Relaxed structures: Fm-3m Ag(100) on I-4 ZnAl2Se4(001)

8 cells of Ag(100) on 2 of ZnAl2Se4(001), with [010] along [110]; the film is strained by −4.0% and −4.0% in the plane and +5.2% along its normal. The learned potential PET-MAD placed the film on the substrate, for up to three pairs of terminations. DFT then relaxed up to 6 Å on each side of the interface, with the rest of the substrate held and the rest of the film rigid, and the same atoms of each slab alone.

The interface (Ag48Al16Se32Zn8), relaxed in r2SCAN+rVV10:
104
Lattice="5.5429 5.5429 0 -5.5429 5.5429 0 0 0 46.08" pbc="T T F"
Se -1.39 4.227 6.697
Se -4.158 6.855 6.696
Se 1.331 6.907 7.036
Se -1.336 9.724 7.036
Zn -2.77 3.084 8.189
Al -5.26 5.55 8.225
Al -0.287 5.534 8.226
Al 2.771 5.547 8.222
Zn -2.784 8.005 8.191
Se -1.294 1.346 9.645
Se 1.293 4.197 9.642
Se -4.074 4.261 9.868
Se -1.47 6.825 9.865
Al -0.002 8.313 11.028
Al -0.002 2.77 11.147
Se -1.46 4.175 12.328
Se 4.083 4.175 12.328
Se -4.083 6.911 12.328
Se 1.46 6.911 12.328
Zn 0 0 13.763
Al -2.771 2.772 13.763
Al 2.771 2.771 13.763
Zn 0 5.543 13.763
Se -1.368 1.46 15.197
Se 1.368 4.083 15.197
Se -1.368 7.003 15.197
Se 1.368 9.626 15.197
Al -2.772 5.543 16.476
Al 2.771 5.543 16.476
Se 1.312 1.403 17.754
Se -1.312 4.14 17.754
Se 1.312 6.946 17.754
Se -1.312 9.683 17.754
Al 0 0 19.188
Zn -2.771 2.772 19.188
Zn 2.771 2.771 19.188
Al 0 5.543 19.188
Se -4.14 4.231 20.623
Se 1.403 4.231 20.623
Se -1.403 6.855 20.623
Se 4.14 6.855 20.623
Al -0.009 2.78 21.903
Al -0.005 8.319 21.916
Se 4.037 4.236 23.101
Se -1.476 4.191 23.17
Se -4.083 6.926 23.172
Se 1.47 6.902 23.17
Al -2.712 2.72 24.625
Al 2.73 2.876 24.582
Zn 0.107 5.407 24.599
Zn 5.42 5.648 24.564
Se -1.299 7.05 25.882
Se 1.285 9.645 25.907
Se 1.442 4.104 26.131
Se 4.053 6.914 26.11
Al -3.053 5.873 27.012
Ag 0.966 2.002 28.412
Ag 3.727 4.71 28.6
Ag -1.793 1.945 28.698
Ag 0.956 4.776 28.71
Ag -1.774 7.476 28.727
Ag 0.979 7.548 28.726
Ag -4.593 4.757 28.784
Ag -1.766 4.663 28.859
Ag -0.426 0.578 30.827
Ag -0.375 3.306 30.85
Ag 2.357 3.347 30.796
Ag -0.438 8.903 30.815
Ag -3.19 3.322 30.895
Ag -3.2 6.141 30.874
Ag -0.392 6.123 30.881
Ag 2.364 6.11 30.852
Ag -1.794 1.956 33.013
Ag 0.97 1.969 33.035
Ag -4.586 4.732 32.995
Ag -1.798 4.732 33.027
Ag 0.975 4.727 33.003
Ag 3.735 4.735 33.012
Ag -1.798 7.516 32.996
Ag 0.967 7.508 33.03
Ag -0.415 0.579 35.178
Ag -3.186 3.351 35.178
Ag -0.415 3.351 35.178
Ag 2.357 3.351 35.178
Ag -3.186 6.122 35.178
Ag -0.415 6.122 35.178
Ag 2.357 6.122 35.178
Ag -0.415 8.894 35.178
Ag -1.808 1.958 37.328
Ag 0.964 1.958 37.328
Ag -4.579 4.729 37.328
Ag -1.808 4.729 37.328
Ag 0.964 4.729 37.328
Ag 3.735 4.729 37.328
Ag -1.808 7.501 37.328
Ag 0.964 7.501 37.328
Ag -0.422 0.573 39.454
Ag -3.194 3.345 39.454
Ag -0.422 3.345 39.454
Ag 2.349 3.345 39.454
Ag -3.194 6.116 39.454
Ag -0.422 6.116 39.454
Ag 2.349 6.116 39.454
Ag -0.422 8.888 39.454

The strained slab of Fm-3m Ag(100) alone (Ag48), relaxed in r2SCAN+rVV10:
48
Lattice="5.5429 5.5429 0 -5.5429 5.5429 0 0 0 24" pbc="T T F"
Ag -4.59 4.748 6.65
Ag -1.816 7.533 6.649
Ag -1.816 1.989 6.651
Ag 0.956 1.977 6.651
Ag 0.954 4.747 6.652
Ag -1.816 4.763 6.651
Ag 3.725 4.762 6.652
Ag 0.956 7.519 6.65
Ag -0.427 0.598 8.779
Ag -3.204 3.367 8.777
Ag -0.434 3.369 8.779
Ag 2.34 3.368 8.78
Ag -3.199 6.138 8.775
Ag -0.428 6.14 8.779
Ag 2.343 6.139 8.778
Ag -0.432 8.912 8.776
Ag -1.816 1.99 10.928
Ag 0.956 1.975 10.927
Ag -4.588 4.747 10.927
Ag 0.953 4.748 10.929
Ag -1.818 4.761 10.926
Ag 3.726 4.761 10.927
Ag -1.817 7.533 10.927
Ag 0.954 7.52 10.926
Ag -0.428 0.598 13.075
Ag -3.2 3.37 13.075
Ag -0.429 3.37 13.075
Ag 2.343 3.37 13.075
Ag -3.2 6.141 13.075
Ag -0.429 6.141 13.075
Ag 2.343 6.141 13.075
Ag -0.429 8.913 13.075
Ag -1.821 1.977 15.224
Ag 0.95 1.977 15.224
Ag -4.593 4.748 15.224
Ag -1.822 4.748 15.224
Ag 0.95 4.748 15.224
Ag 3.721 4.748 15.224
Ag -1.822 7.52 15.224
Ag 0.95 7.52 15.224
Ag -0.436 0.592 17.351
Ag -3.208 3.364 17.351
Ag -0.436 3.364 17.351
Ag 2.335 3.364 17.351
Ag -3.208 6.135 17.351
Ag -0.436 6.135 17.351
Ag 2.335 6.135 17.351
Ag -0.436 8.907 17.351
